Relaxed crystal structures

LaAu5 (F-43m), relaxed in r2SCAN:
{"group": "F-43m", "cell": {"a": 7.88}, "sites": [["La", "4a", 0, 0, 0], ["Au", "4c", 0.25, 0.25, 0.25], ["Au", "16e", 0.6243, 0.6243, 0.6243]]}

LaAu2Cd3 (P6/mmm), relaxed in r2SCAN:
{"group": "P6/mmm", "cell": {"a": 5.764, "c": 4.732}, "sites": [["La", "1a", 0, 0, 0], ["Au", "2c", "1/3", "2/3", 0], ["Cd", "3g", 0.5, 0, 0.5]]}

LaAu2Cd2 (I4/mmm), relaxed in r2SCAN:
{"group": "I4/mmm", "cell": {"a": 4.219, "c": 13.179}, "sites": [["La", "2a", 0, 0, 0], ["Cd", "4d", 0, 0.5, 0.25], ["Au", "4e", 0, 0, 0.396]]}

LaAu2In2 (I4/mmm), relaxed in r2SCAN:
{"group": "I4/mmm", "cell": {"a": 4.404, "c": 12.396}, "sites": [["La", "2a", 0, 0, 0], ["In", "4d", 0, 0.5, 0.25], ["Au", "4e", 0, 0, 0.3913]]}
